Relaxed surfaces of Ta11O2 (P1)

Miller indices refer to the conventional cell with roughly a = 7.5 Å, b = 7.5 Å, c = 8.2 Å, alpha = 103.3°, beta = 96.4°, gamma = 104.4°. A slab's termination, or an adsorbate's site, needn't be the most stable one. Unless it was free, the lattice is the bulk crystal's, which may come from another functional.

A (010) slab (8 O and 44 Ta atoms), relaxed in r2SCAN with the first 19 atoms held:
52
Lattice="7.4545 0 0 0.9008 8.072 0 0 0 28.4683" pbc="T T F"
Ta 1.045 1.433 11.757
Ta 2.183 6.887 12.364
Ta 2.936 3.907 12.484
O 6.969 2.413 12.691
Ta 3.535 1.039 12.906
Ta 5.291 6.08 13.017
Ta 5.461 3.455 13.598
Ta 6.25 0.53 13.788
O 3.793 7.219 13.931
Ta 7.941 5.633 14.061
Ta 0.884 2.913 14.407
Ta 1.306 0.219 14.882
O 6.401 6.762 14.873
Ta 3.071 5.312 15.023
Ta 3.549 2.519 15.416
Ta 4.91 7.871 15.771
Ta 5.765 4.881 16.013
Ta 6.297 1.99 16.301
Ta 7.804 7.243 16.666
Ta 2.642 1.109 7.821
Ta 4.053 6.495 8.005
Ta 4.7 3.337 8.236
O 0.781 4.688 8.164
Ta 5.256 0.685 8.47
Ta 6.729 6.034 8.693
Ta 7.435 3.05 9.029
Ta 0.633 0.07 9.368
Ta 2.062 5.287 9.58
Ta 2.875 2.448 10.027
Ta 5.116 4.689 10.447
Ta 4.285 7.637 10.376
Ta 5.596 1.954 10.985
Ta 7.088 7.19 11.202
O 3.732 5.8 11.536
Ta 7.723 4.331 11.563
Ta 1.079 4.378 16.888
Ta 1.598 1.503 17.312
Ta 3.252 6.594 17.524
Ta 3.782 3.85 17.885
Ta 4.351 1.025 18.201
O 1.674 7.724 18.419
Ta 5.853 6.23 18.584
Ta 6.73 3.376 18.687
Ta 1.128 5.773 19.301
Ta 6.924 0.805 19.563
O 5.173 4.296 19.676
Ta 1.825 2.877 19.831
Ta 3.441 8.015 20.023
Ta 4.615 2.296 20.442
Ta 3.579 5.256 20.376
O 1.11 1.246 20.759
Ta 5.915 7.585 20.935

A (1-10) slab (16 O and 88 Ta atoms), relaxed in r2SCAN with the first 44 atoms held:
104
Lattice="9.1368 0 0 -4.524 15.6015 0 0 0 26.6821" pbc="T T F"
Ta 0.047 7.049 11.148
Ta -2.215 14.849 11.148
Ta 0.071 4.295 11.533
Ta 4.544 4.258 11.548
Ta 4.597 6.955 11.501
Ta -2.191 12.095 11.533
Ta 2.282 12.059 11.548
Ta 2.335 14.756 11.501
O 2.294 4.135 11.832
O 0.032 11.936 11.832
Ta -0.004 1.277 12.322
Ta 4.623 1.284 12.33
Ta -2.266 9.078 12.322
Ta 2.361 9.085 12.33
Ta 2.28 6.163 12.797
Ta 6.937 6.168 12.82
Ta 0.018 13.964 12.797
Ta 4.675 13.968 12.82
Ta 6.886 3.305 13.323
Ta 4.624 11.106 13.323
O 0.076 3.32 13.353
O 4.56 3.293 13.359
O -2.186 11.121 13.353
O 2.298 11.094 13.359
Ta 2.323 0.442 13.68
Ta 2.313 3.135 13.669
Ta 0.061 8.243 13.68
Ta 0.051 10.936 13.669
Ta 6.867 0.431 13.981
Ta 4.605 8.231 13.981
Ta 0.053 5.304 14.443
Ta 4.577 5.338 14.417
Ta -2.209 13.105 14.443
Ta 2.315 13.139 14.417
Ta -0.011 2.305 15.16
Ta 4.622 2.304 15.174
Ta -2.273 10.105 15.16
Ta 2.36 10.105 15.174
O 0.048 7.334 15.513
Ta 2.3 7.338 15.529
Ta 6.934 7.357 15.502
O -2.214 15.135 15.513
Ta 0.038 15.138 15.529
Ta 4.672 15.158 15.502
O -2.269 11.934 7.425
O 2.683 11.951 7.417
Ta -0.215 11.441 7.667
Ta 4.71 11.685 7.707
Ta 6.933 4.051 7.775
Ta 6.903 1.493 8.203
Ta 4.619 9.104 8.176
Ta 2.282 0.849 8.416
Ta 0.08 8.654 8.373
Ta -0.121 5.795 8.733
Ta -2.269 13.598 8.725
Ta 2.404 13.341 8.802
Ta 4.677 5.471 8.88
Ta 0.039 2.886 9.085
Ta 2.309 10.469 9.061
O 2.401 15.291 9.06
Ta 4.585 2.72 9.158
Ta -2.267 10.518 9.162
O 4.635 7.431 9.28
Ta 2.392 7.702 9.725
Ta 0.091 15.585 9.677
Ta 4.599 15.571 9.725
Ta 2.245 4.877 9.842
Ta 6.824 7.714 9.755
Ta 0.035 12.763 9.907
Ta 4.64 12.728 10.207
Ta 6.893 4.929 10.304
Ta 0.049 9.84 10.744
Ta 2.298 2.026 10.793
Ta 6.9 2.153 10.819
Ta 4.605 9.94 10.786
Ta 4.619 12.386 15.827
Ta 6.885 4.577 15.85
Ta 0.048 12.324 16.018
Ta 2.303 4.487 16.084
Ta 2.31 1.578 16.528
Ta 6.873 1.745 16.627
Ta 0.05 9.471 16.606
Ta 4.609 9.54 16.646
Ta 4.633 6.67 17.023
Ta 2.357 14.472 17.054
Ta 0.064 6.597 17.406
Ta -2.201 14.351 17.409
Ta -2.263 11.513 17.508
Ta 2.337 11.51 17.482
Ta -0.043 3.746 17.615
Ta 4.644 3.737 17.618
O 6.87 3.571 17.904
O 4.596 11.433 17.864
Ta 4.555 0.741 18.034
Ta 0.067 0.779 18.037
Ta 2.284 8.445 17.951
Ta -2.185 8.492 17.974
Ta 6.824 5.671 18.286
Ta 4.546 13.482 18.312
Ta 0.2 13.386 18.395
Ta 2.517 5.527 18.478
Ta 2.318 2.791 18.923
O 4.285 2.329 19.215
O 0.35 2.388 19.221

A (1-10) slab (16 O and 88 Ta atoms), relaxed in r2SCAN with the first 44 atoms held:
104
Lattice="8.1221 0 0 -3.0329 17.5506 0 0 0 26.6574" pbc="T T F"
Ta 4.471 1.034 11.202
Ta 1.895 1.837 11.154
Ta 5.735 5.524 11.187
Ta -1.106 9.809 11.202
Ta 4.44 10.612 11.154
Ta 0.158 14.299 11.187
O 6.507 7.615 11.486
O 0.93 16.39 11.486
Ta 7.349 0.282 11.984
Ta 0.49 4.611 11.976
Ta 1.772 9.057 11.984
Ta 3.035 13.386 11.976
Ta 3.304 3.865 12.474
Ta 4.556 8.166 12.451
Ta 5.848 12.64 12.474
Ta -1.022 16.941 12.451
O 5.402 0.781 13.013
Ta 6.039 3.018 12.977
O 6.672 5.257 13.007
O -0.175 9.556 13.013
Ta 0.461 11.794 12.977
O 1.095 14.032 13.007
Ta 1.94 6.614 13.334
Ta -0.649 7.355 13.323
Ta 4.485 15.389 13.334
Ta 1.895 16.13 13.323
Ta 0.672 2.199 13.634
Ta 3.217 10.975 13.634
Ta 3.443 1.367 14.07
Ta 4.761 5.788 14.097
Ta 5.988 10.143 14.07
Ta -0.817 14.563 14.097
Ta 6.37 0.566 14.828
Ta -0.499 4.891 14.814
Ta 0.792 9.341 14.828
Ta 2.046 13.667 14.814
Ta 2.16 4.193 15.156
O 2.809 6.348 15.167
Ta 3.433 8.512 15.183
Ta 4.705 12.968 15.156
O 5.353 15.123 15.167
Ta -2.145 17.287 15.183
Ta 4.791 3.379 15.435
Ta -0.787 12.154 15.435
Ta -0.224 12.018 7.443
Ta 2.248 11.303 7.855
Ta 1.549 6.749 8.12
Ta 4.071 15.465 8.112
Ta 4.084 5.774 8.394
Ta -1.349 14.564 8.416
Ta 5.863 10.283 8.543
Ta 2.985 1.589 8.621
Ta 1.491 13.886 8.732
Ta 0.381 9.445 8.804
O 3.953 10.806 8.8
Ta 5.772 0.563 8.9
Ta 7.051 5.193 8.904
O 1.017 2.138 9.099
Ta 1.723 4.25 9.42
Ta 3.07 8.716 9.395
Ta 4.272 13.016 9.408
Ta -2.594 17.488 9.381
Ta 5.747 7.758 9.495
Ta 0.119 16.635 9.511
Ta 4.551 3.442 9.805
Ta -1.113 12.261 9.949
Ta 7.347 2.629 10.342
Ta 0.407 7.037 10.475
Ta 1.564 11.497 10.467
Ta 2.919 15.819 10.47
Ta -2.495 15.048 10.843
Ta 3.099 6.266 10.852
Ta 0.56 16.538 15.724
Ta 6.17 7.716 15.76
Ta 0.826 6.926 16.187
Ta 3.341 15.712 16.174
Ta 7.502 2.57 16.262
Ta 2.045 11.327 16.303
Ta 4.795 10.527 16.573
Ta 2.138 1.809 16.669
Ta 3.52 6.116 17.06
Ta 0.534 14.099 17.106
Ta -2.077 14.979 17.068
Ta 4.931 1 17.219
Ta 6.15 5.236 17.223
O 5.725 3.067 17.51
Ta -0.614 9.805 17.451
Ta 7.775 0.065 17.67
Ta 0.94 4.521 17.668
Ta 3.516 13.343 17.719
Ta 2.194 8.88 17.792
Ta 3.691 3.602 17.938
Ta 5.073 8.217 18.11
Ta -1.891 12.347 18.051
Ta -0.46 17.064 18.136
Ta 2.123 16.028 18.531
Ta -0.394 7.177 18.58
O 6.152 0.214 18.827
O -0.54 5.198 18.849
Ta 1.154 12.071 18.829
Ta 3.733 10.874 18.914
O 1.847 13.995 18.925
O 0.613 8.806 19.015
O -0.575 11.193 19.08

A (1-11) slab (12 O and 66 Ta atoms), relaxed in r2SCAN with the first 32 atoms held:
78
Lattice="9.1368 0 0 2.3076 9.3984 0 0 0 29.5197" pbc="T T F"
O 2.318 7.592 11.875
Ta 4.572 0.499 12.32
Ta 9.133 0.463 12.325
O 4.565 2.794 12.75
Ta 6.816 2.783 12.727
Ta 2.313 2.781 12.761
Ta 9.172 5.038 13.141
Ta 4.56 5.048 13.183
O 4.537 7.278 13.572
Ta 6.864 7.308 13.558
O 9.19 7.295 13.593
Ta 2.299 7.224 13.935
Ta 2.31 0.119 14.044
Ta 6.819 0.108 14.046
Ta 9.133 2.437 14.396
Ta 4.583 2.289 14.729
Ta 6.865 4.758 14.665
Ta 2.305 4.653 14.938
Ta 4.623 6.941 15.617
Ta 9.127 6.933 15.629
Ta 2.29 9.32 15.626
Ta 6.883 9.142 15.868
Ta 6.9 2.097 16.237
Ta 2.243 2.079 16.251
Ta 9.109 4.346 16.417
Ta 4.636 4.365 16.452
O 6.886 4.284 16.75
Ta 2.31 6.589 17.195
Ta 6.871 6.553 17.2
O 2.303 8.884 17.624
Ta 4.554 8.873 17.602
Ta 9.188 8.871 17.635
O 9.095 6.426 7.706
Ta 4.559 3.958 7.822
Ta 2.096 5.928 8.097
Ta 6.99 6.023 8.166
O 6.934 1.145 8.481
O 1.968 1.243 8.458
Ta 9.143 8.327 8.523
Ta 4.621 8.506 8.579
Ta 4.795 1.241 8.848
Ta 9.056 1.158 8.96
Ta 2.216 3.344 9.208
Ta 6.923 3.441 9.227
Ta 4.563 5.75 9.637
Ta 9.141 5.577 9.786
Ta 2.306 8.002 9.818
Ta 6.881 8.019 10.035
Ta 2.3 0.893 10.672
Ta 6.86 0.871 10.706
Ta 4.555 3.158 10.73
Ta 9.149 3.038 11.053
Ta 2.292 5.401 11.383
Ta 6.856 5.398 11.382
Ta 4.576 7.698 11.553
Ta 9.181 7.683 11.581
Ta 9.148 1.724 18.043
Ta 4.594 1.772 17.997
Ta 2.185 4.011 18.348
O 4.85 3.933 18.514
O 9.106 3.928 18.505
Ta 4.602 6.145 18.839
Ta 6.924 3.947 18.864
Ta 9.14 6.202 18.875
Ta 6.859 8.53 19.25
Ta 2.314 1.48 19.617
Ta 2.311 8.443 19.619
Ta 6.91 1.332 19.8
Ta 2.36 5.872 20.447
Ta 4.372 3.64 20.496
Ta 9.355 3.653 20.566
Ta 6.87 6.06 20.609
Ta 4.666 8.096 20.901
Ta 9.021 8.151 20.862
Ta 4.461 0.993 21.233
Ta 0.29 1.078 21.356
Ta 6.866 3.283 21.605
O 2.399 0.586 21.718

A (1-20) slab (12 O and 66 Ta atoms), relaxed in r2SCAN with the first 29 atoms held:
78
Lattice="8.1221 0 0 3.3714 14.5308 0 0 0 25.2704" pbc="T T F"
Ta 5.148 3.887 10.727
Ta 7.903 2.872 10.997
Ta 2.552 1.935 11.059
O 5.616 8.694 11.221
Ta 5.478 0.895 11.428
Ta 11.491 14.524 11.418
Ta 6.082 13.598 11.589
O 5.781 5.922 11.659
Ta 6.125 10.816 11.848
Ta 8.886 12.626 11.763
Ta 3.549 11.569 12.129
Ta 3.665 8.808 12.326
Ta 9.003 9.812 12.259
Ta 9.171 7.031 12.507
Ta 6.582 7.713 12.796
Ta 3.87 5.967 12.87
Ta 3.9 3.223 13.121
Ta 1.269 4.08 13.194
Ta 6.732 4.858 13.164
O 7.056 9.852 13.402
Ta 4.017 0.398 13.649
Ta 1.365 1.234 13.597
Ta 6.765 2.111 13.566
Ta 10.266 13.775 14.002
O 1.918 6.047 14.075
Ta 4.957 12.891 14.155
Ta 7.692 11.913 14.273
Ta 10.448 10.899 14.544
Ta 5.097 9.961 14.606
Ta 3.466 8.126 7.726
O 2.849 0.858 7.777
Ta 8.929 9.106 7.782
Ta 6.389 7.303 7.881
Ta 3.613 5.496 8.073
Ta 9.019 6.43 8.063
Ta 3.487 2.723 8.282
Ta 6.297 4.573 8.323
O 6.426 12.684 8.319
Ta 0.904 3.633 8.615
Ta 1.114 0.835 8.847
Ta 6.486 1.77 8.902
Ta 10.064 13.553 8.993
Ta 7.396 14.259 9.133
Ta 7.602 11.367 9.434
Ta 4.799 9.645 9.541
Ta 4.807 12.417 9.466
Ta 10.302 10.49 9.72
O 4.485 1.855 9.831
Ta 4.899 6.871 10.074
Ta 2.233 7.669 10.123
Ta 7.64 8.568 10.056
Ta 7.724 5.725 10.489
O 10.86 12.546 10.514
Ta 2.425 4.821 10.605
O 4.809 2.127 14.794
Ta 2.515 8.067 14.938
Ta 7.971 8.968 15.014
Ta 5.232 7.126 15.121
O 8.334 13.857 15.113
Ta 7.992 6.187 15.254
Ta 5.254 4.312 15.484
Ta 2.784 2.332 15.656
Ta 2.595 5.11 15.745
Ta 8.198 3.384 15.784
Ta 0.228 0.544 16.088
Ta 6.346 14.034 16.318
Ta 5.908 1.642 16.447
Ta 6.552 11.181 16.645
Ta 3.796 12.23 16.642
Ta 9.188 12.942 16.677
Ta 9.303 10.212 16.993
Ta 3.855 9.418 17.068
O 6.504 3.428 17.166
Ta 6.54 8.314 17.248
Ta 9.297 7.49 17.298
O 4.72 13.884 17.436
Ta 6.638 5.531 17.493
Ta 4.067 6.748 17.495

A (110) slab (12 O and 66 Ta atoms), relaxed in r2SCAN with the first 28 atoms held:
78
Lattice="8.1221 0 0 0.891 11.7492 0 0 0 28.1278" pbc="T T F"
Ta 6.02 6.037 11.837
Ta 5.575 0.191 11.905
Ta 7.163 3.363 12.223
Ta 7.589 9.217 12.31
Ta 0.528 6.334 12.644
Ta 0.166 0.738 12.671
O 1.418 8.263 12.882
Ta 1.777 3.884 13.058
Ta 2.384 10.106 13.102
Ta 2.97 1.308 13.477
Ta 3.394 7.208 13.463
Ta 4.973 10.133 13.842
Ta 4.532 4.559 13.863
O 4.951 0.222 14.068
Ta 6.116 7.609 14.244
Ta 5.755 2.088 14.279
Ta 7.303 5.013 14.685
Ta 7.794 10.914 14.651
Ta 0.646 8.01 14.979
Ta 0.209 2.153 15.081
O 1.583 9.835 15.206
O 1.14 3.968 15.295
Ta 2.107 5.788 15.47
Ta 2.534 11.65 15.532
Ta 3.087 2.951 15.816
Ta 3.523 8.819 15.874
Ta 4.302 0.258 16.223
Ta 4.748 6.161 16.291
O 2.985 1.939 7.583
Ta 6.981 0.088 7.783
Ta 0.928 9.332 8.072
Ta 8.333 3.093 8.206
Ta 1.536 0.544 8.306
Ta 2.032 6.453 8.432
Ta 2.877 3.616 8.729
Ta 3.501 9.701 8.847
Ta 4.311 1.116 9.001
Ta 4.659 7.122 9.148
Ta 6.305 10.294 9.445
Ta 5.655 4.149 9.465
O 6.578 5.981 9.579
Ta 6.936 1.629 9.91
Ta 7.487 7.81 9.887
Ta 0.386 4.951 10.182
Ta 0.956 10.801 10.325
Ta 1.483 2.046 10.65
Ta 1.94 7.913 10.671
O 2.445 3.821 10.937
O 2.861 9.766 10.98
Ta 3.357 5.641 11.073
Ta 3.894 11.586 11.073
Ta 4.815 8.696 11.428
Ta 4.367 2.823 11.461
Ta 6.328 9.334 16.59
Ta 5.87 3.482 16.74
Ta 6.873 0.528 17.057
Ta 7.496 6.737 17.122
O 7.801 2.437 17.224
Ta 0.955 9.843 17.36
Ta 0.633 4.299 17.52
Ta 1.61 1.398 17.856
Ta 2.267 7.276 17.901
Ta 3.668 10.509 18.164
Ta 3.243 4.411 18.276
O 4.264 6.203 18.526
Ta 4.319 1.856 18.713
Ta 5.048 8.105 18.654
Ta 6.111 5.183 18.933
Ta 6.322 10.988 19.094
Ta 7.081 2.242 19.265
Ta 7.753 8.476 19.468
Ta 0.84 5.9 19.739
O 7.855 4.133 19.796
Ta 0.994 11.493 19.774
Ta 2.32 9.015 19.913
Ta 1.728 2.798 20.06
Ta 2.805 0.234 20.347
O 7.625 10.268 20.511

A (011) slab (12 O and 66 Ta atoms), relaxed in r2SCAN with the first 29 atoms held:
78
Lattice="7.4545 0 0 -0.9557 12.1881 0 0 0 28.6" pbc="T T F"
Ta 6.297 8.654 11.679
Ta 3.746 11.126 11.935
Ta 2.035 1.42 12.057
Ta 7.04 3.738 12.368
O 5.5 5.129 12.39
Ta 4.009 6.552 12.494
Ta 1.598 8.861 12.761
Ta -0.812 11.163 12.873
O 6.069 0.313 13.081
Ta 4.56 1.686 13.23
Ta 2.17 4.024 13.341
Ta 6.903 6.547 13.588
Ta 4.334 8.998 13.772
Ta 1.679 11.494 14.041
Ta -0.017 1.702 14.204
Ta 4.864 4.235 14.4
Ta 2.356 6.473 14.633
O 0.903 7.94 14.753
Ta -0.574 9.359 14.866
Ta 4.393 11.58 15.056
Ta 2.648 1.954 15.257
Ta 0.157 4.347 15.419
Ta 4.955 6.803 15.678
Ta 2.534 9.07 15.862
O 1.035 10.526 15.962
Ta -0.551 11.95 16.132
Ta 5.396 2.026 16.286
Ta 2.845 4.498 16.543
Ta 0.179 6.981 16.665
O 0.635 0.296 7.347
Ta 2.715 8.013 7.668
Ta 0.228 10.653 7.987
Ta 6.208 0.664 8.061
Ta 3.797 2.999 8.386
Ta 0.922 5.809 8.374
Ta 5.339 8.43 8.534
O 6.724 6.946 8.582
Ta 3.021 10.505 8.745
Ta 1.411 1.241 9.013
Ta 6.282 3.233 9.191
Ta 3.434 5.955 9.432
Ta 0.768 8.374 9.515
Ta 5.736 10.827 9.872
Ta 4.275 0.84 10.023
O 2.822 2.424 10.239
Ta 1.284 3.871 10.229
Ta 6.202 6.059 10.429
Ta 3.523 8.566 10.63
Ta 1.069 11.001 10.742
Ta 6.83 1.208 11.083
Ta 4.423 3.519 11.239
O 2.895 4.963 11.373
Ta 1.263 6.395 11.486
O 3.536 10.623 16.833
Ta 5.185 9.37 16.989
Ta 2.169 12.133 17.147
Ta 0.676 2.278 17.443
Ta 5.815 4.487 17.523
O 4.263 5.848 17.649
Ta 2.72 7.215 17.856
Ta 0.345 9.605 17.949
Ta 6.085 0.082 18.382
Ta 3.432 2.435 18.362
Ta 0.843 4.906 18.747
Ta 5.635 7.276 18.737
Ta 3.029 9.839 18.956
Ta 0.475 12.03 19.305
O -0.016 1.405 19.405
Ta 5.884 2.829 19.604
Ta 3.681 4.968 19.585
Ta 0.806 7.597 19.895
Ta 5.832 9.792 19.916
Ta 3.926 0.328 20.042
Ta 1.581 2.663 20.239
Ta 3.573 7.689 20.565
O -0.119 3.828 20.728
Ta 6.238 5.552 20.66
Ta 1.171 9.986 20.918

A (1-21) slab (12 O and 66 Ta atoms), relaxed in r2SCAN with the first 31 atoms held:
78
Lattice="10.3978 0 0 0.9893 11.5754 0 0 0 25.7286" pbc="T T F"
Ta 0.475 3.58 10.928
Ta 5.541 5.272 10.939
Ta 7.729 0.233 11.116
Ta 10.735 6.807 11.274
Ta 5.445 8.461 11.323
O 9.269 5.1 11.462
Ta 2.635 1.794 11.606
Ta 7.723 3.409 11.695
Ta 2.489 5.115 11.845
Ta 10.854 9.887 12.125
Ta 7.722 6.615 12.313
Ta 5.625 11.557 12.254
Ta 9.841 1.577 12.523
O 4.094 9.837 12.48
Ta 2.582 8.183 12.626
Ta 4.651 3.232 12.85
Ta 7.758 9.73 12.986
Ta 2.515 11.365 13.05
O 6.173 8.095 13.219
Ta 9.97 4.783 13.382
Ta 6.762 1.403 13.536
Ta 4.699 6.397 13.485
O 3.179 4.694 13.723
Ta 9.891 7.907 13.837
Ta 1.638 2.958 13.977
Ta 6.749 4.627 13.995
Ta 4.832 9.487 14.406
Ta 9.897 11.179 14.417
Ta 1.688 6.14 14.594
Ta 3.704 1.138 14.752
Ta 8.812 2.792 14.801
Ta 7.474 9.409 7.659
O 5.754 10.99 7.859
Ta 6.372 0.924 8.181
Ta 9.583 7.653 8.151
Ta 9.539 10.874 8.42
Ta 4.539 9.202 8.493
Ta 6.325 3.937 8.751
Ta 1.128 5.691 8.935
O 10.04 4.038 9.009
Ta 6.516 7.261 9.037
Ta 3.482 0.714 9.086
Ta 8.658 2.332 9.279
Ta 1.29 8.85 9.448
O 1.883 2.115 9.516
Ta 8.571 5.429 9.531
Ta 3.366 3.756 9.663
Ta 6.612 10.459 9.913
Ta 3.423 7.029 10.017
Ta 0.438 0.574 10.085
O 10.257 10.399 10.237
Ta 5.568 2.026 10.467
Ta 8.685 8.637 10.506
Ta 3.373 10.291 10.555
O 3.311 10.92 14.933
Ta 6.992 7.684 15.086
Ta 1.684 9.336 15.131
Ta 6.875 11.026 15.302
Ta 3.848 4.311 15.591
Ta 8.943 5.826 15.666
Ta 0.634 0.96 15.77
Ta 5.972 2.603 16.004
Ta 3.781 7.481 15.965
O 7.455 4.245 16.14
Ta 0.614 4 16.35
Ta 8.952 9.246 16.293
Ta 5.972 5.665 16.55
O 9.66 2.253 16.706
Ta 8.155 0.768 16.751
Ta 10.991 7.301 16.933
Ta 3.765 10.785 16.952
Ta 2.897 2.225 17.083
Ta 5.897 9.054 17.124
Ta 11.209 10.371 17.421
O 7.548 10.528 17.387
Ta 5.147 0.537 17.61
Ta 2.597 5.557 17.551
Ta 2.679 8.517 18.106

A (120) slab (16 O and 88 Ta atoms), relaxed in r2SCAN with the first 40 atoms held:
104
Lattice="8.1221 0 0 0.0643 18.2543 0 0 0 26.3675" pbc="T T F"
Ta 0.166 3.011 11.06
Ta 2.534 14.29 11.215
Ta 4.532 7.006 11.298
O 1.583 12.45 11.335
Ta 6.762 18.003 11.495
Ta 0.646 10.624 11.553
Ta 2.97 3.758 11.706
Ta 5.193 14.803 11.8
Ta 7.303 7.645 11.987
Ta 1.493 0.803 12.05
Ta 3.523 11.625 12.227
Ta 5.755 4.707 12.297
O 0.591 17.215 12.279
O 4.951 2.845 12.54
Ta 7.824 15.285 12.513
Ta 2.107 8.585 12.563
Ta 4.082 1.007 12.762
O 1.14 6.777 12.83
Ta 6.337 12.3 12.817
Ta 0.209 4.963 13.059
Ta 2.567 16.331 13.097
Ta 4.748 9.145 13.271
Ta 6.903 1.959 13.36
Ta 0.95 13.007 13.503
Ta 3.087 5.915 13.58
Ta 5.289 16.907 13.759
Ta 7.461 9.86 13.883
Ta 1.643 2.885 14.038
Ta 3.705 13.856 14.122
O 0.692 1.045 14.158
Ta 5.871 6.598 14.319
Ta 7.941 17.474 14.376
Ta 2.143 10.607 14.529
Ta 4.302 3.398 14.623
Ta 6.476 14.494 14.811
Ta 0.666 7.652 14.874
Ta 2.632 0.22 15.051
O 7.822 5.81 15.103
Ta 4.928 11.557 15.12
Ta 6.932 3.88 15.336
Ta 4.397 2.441 7.667
Ta 0.556 6.265 7.972
Ta 4.82 10.235 8.11
Ta 6.911 3.253 8.205
O 2.542 5.531 8.224
Ta 2.863 17.468 8.205
Ta 1.244 14.469 8.359
Ta 5.429 0.223 8.538
Ta 3.35 7.401 8.57
Ta 1.491 3.784 8.779
Ta 7.416 10.873 8.883
Ta 3.851 15.075 8.939
Ta 6.041 7.955 9.044
Ta 8.099 0.925 9.232
Ta 4.308 4.674 9.339
Ta 2.334 12.212 9.313
O 1.364 10.359 9.423
Ta 6.609 16.126 9.516
Ta 0.622 8.353 9.617
O 5.849 14.234 9.616
Ta 2.976 1.742 9.747
Ta 5.017 12.358 9.861
Ta 7.151 5.456 10.005
O 1.94 18.234 10.011
Ta 3.356 9.513 10.238
Ta 1.125 16.343 10.233
Ta 5.587 2.327 10.48
Ta 7.762 13.382 10.454
Ta 1.742 6.143 10.803
Ta 4.027 17.272 10.8
Ta 6.08 10.026 10.998
O 4.055 9.746 15.302
O 0.361 13.597 15.545
Ta 1.227 15.475 15.505
Ta 3.259 7.9 15.599
Ta 5.418 0.881 15.666
Ta 7.525 11.78 15.799
Ta 1.623 4.913 15.934
Ta 3.954 16.006 15.973
Ta 0.063 1.61 16.223
Ta 6.159 8.771 16.28
Ta 2.295 12.779 16.416
Ta 4.366 5.494 16.542
Ta 6.63 16.658 16.789
O 8.01 7.87 16.928
Ta 0.87 9.753 16.884
Ta 2.809 2.422 16.955
Ta 4.96 13.534 17.134
Ta 7.019 5.995 17.172
Ta 3.599 10.341 17.36
Ta 1.216 17.585 17.369
Ta 5.481 3.122 17.581
Ta 7.775 13.912 17.59
Ta 1.755 6.958 17.775
Ta 4.104 18.013 17.814
Ta 6.166 11.102 17.998
Ta 2.568 15.102 18.053
Ta 0.161 3.698 18.157
Ta 4.401 7.688 18.165
Ta 6.859 0.794 18.389
Ta 2.924 4.635 18.574
O 6.434 12.993 18.705
O 2.64 16.975 18.795
O 6.908 2.622 19.162

A (21-1) slab (16 O and 88 Ta atoms), relaxed in r2SCAN with the first 41 atoms held:
104
Lattice="9.6775 0 0 -1.0515 14.7707 0 0 0 26.4965" pbc="T T F"
Ta 6.393 12.177 11.083
Ta 8.219 14.706 11.066
Ta 4.544 10.108 11.273
Ta 2.628 7.992 11.448
Ta 0.883 5.423 11.51
O 6.026 14.174 11.452
Ta 8.631 3.445 11.657
Ta 6.771 1.406 11.901
O 0.427 7.469 11.935
Ta 3.866 13.712 11.945
Ta 2.099 11.244 12.025
Ta 0.065 9.498 12.292
Ta 7.985 6.885 12.392
O 1.678 13.206 12.422
Ta 6.033 4.661 12.477
Ta 4.273 2.144 12.639
Ta 2.244 0.376 12.836
Ta -0.549 12.703 12.91
O 3.901 4.13 12.996
Ta 7.247 10.405 13.045
Ta 5.431 8.185 13.19
Ta 3.534 6.141 13.307
Ta 1.705 3.609 13.449
Ta 9.447 1.419 13.59
Ta 6.61 13.845 13.68
Ta 4.733 11.627 13.777
Ta 1.018 6.838 14.011
Ta 2.844 9.367 13.995
Ta 8.847 4.769 14.201
Ta 5.185 0.084 14.439
Ta 6.93 2.653 14.376
O 0.651 8.836 14.38
Ta 2.204 12.877 14.585
Ta 0.345 10.838 14.83
O 4.729 2.13 14.863
Ta 8.168 8.373 14.874
Ta 6.401 5.906 14.954
Ta 4.368 4.159 15.221
Ta 2.61 1.546 15.321
O 5.981 7.868 15.35
Ta -0.393 14.093 15.405
Ta 5.452 1.933 7.667
O 1.882 4.721 7.746
Ta 2.675 14.676 7.794
Ta 1.019 12.325 7.931
Ta 6.802 7.835 8.138
Ta 8.79 10.057 8.17
Ta 1.273 0.743 8.441
Ta 3.049 3.121 8.365
Ta 5.01 5.5 8.396
Ta 6.265 10.736 8.602
Ta 8.119 13.315 8.613
Ta 4.316 8.715 8.849
O 5.857 12.738 8.828
Ta 2.498 6.331 8.891
Ta 8.479 1.744 9.143
Ta 0.421 4.262 9.064
O 8.071 3.755 9.421
Ta 3.647 12.272 9.383
Ta 5.388 14.724 9.354
Ta 1.824 10.041 9.582
Ta 0.021 7.378 9.681
Ta 5.899 3.27 9.904
Ta 7.584 5.731 9.869
O -0.33 9.406 10.147
Ta 3.971 1.053 10.168
Ta 1.131 13.582 10.302
Ta -0.734 11.497 10.442
Ta 7.121 8.96 10.566
Ta 5.15 6.796 10.714
Ta 1.431 2.222 10.85
Ta 3.382 4.399 10.832
Ta 7.569 11.542 15.624
Ta 3.726 7.394 15.807
Ta 5.518 9.808 15.755
O 7.143 13.536 15.835
Ta 1.847 5.05 15.962
Ta 7.791 0.767 16.147
Ta 0.028 2.796 16.1
Ta 4.958 12.982 16.329
Ta 3.017 10.807 16.458
Ta 8.993 6.286 16.632
Ta 1.227 8.473 16.691
Ta 5.365 1.528 17.023
Ta 7.148 4.018 16.99
Ta 2.472 14.167 17.125
Ta 8.358 9.497 17.346
Ta 0.545 12.087 17.329
O 4.841 3.543 17.43
Ta 6.448 7.538 17.444
Ta 2.693 3.195 17.731
Ta 4.556 5.577 17.698
Ta 1.03 0.508 17.78
Ta 7.579 13.481 17.948
O 8.086 11.477 18.022
Ta 3.856 8.742 18.205
Ta 5.785 10.973 18.168
O 0.775 2.462 18.398
Ta -0.101 4.294 18.438
Ta 1.991 6.16 18.414
Ta 7.962 1.557 18.553
O 1.998 8.138 18.674
Ta 3.3 11.994 18.714
Ta 5.002 14.209 18.749
